Relaxed crystal structures

Co2FeGa (Fm-3m), relaxed in PBE:
{"group": "Fm-3m", "cell": {"a": 5.72}, "sites": [["Ga", "4a", 0, 0, 0], ["Fe", "4b", 0.5, 0.5, 0.5], ["Co", "8c", 0.25, 0.25, 0.25]]}

MnFeCo2 (Fm-3m), relaxed in PBE:
{"group": "Fm-3m", "cell": {"a": 5.714}, "sites": [["Mn", "4a", 0, 0, 0], ["Fe", "4b", 0.5, 0.5, 0.5], ["Co", "8c", 0.25, 0.25, 0.25]]}

Fe3Co (Fm-3m), relaxed in PBE:
{"group": "Fm-3m", "cell": {"a": 5.695}, "sites": [["Co", "4a", 0, 0, 0], ["Fe", "4b", 0.5, 0.5, 0.5], ["Fe", "8c", 0.25, 0.25, 0.25]]}

Fe5Co3 (Im-3m), relaxed in PBE:
{"group": "Im-3m", "cell": {"a": 5.692}, "sites": [["Fe", "2a", 0, 0, 0], ["Co", "6b", 0, 0.5, 0.5], ["Fe", "8c", 0.25, 0.25, 0.25]]}

Fe2CoPd (Fm-3m), relaxed in PBE:
{"group": "Fm-3m", "cell": {"a": 5.916}, "sites": [["Co", "4a", 0, 0, 0], ["Pd", "4b", 0.5, 0.5, 0.5], ["Fe", "8c", 0.25, 0.25, 0.25]]}
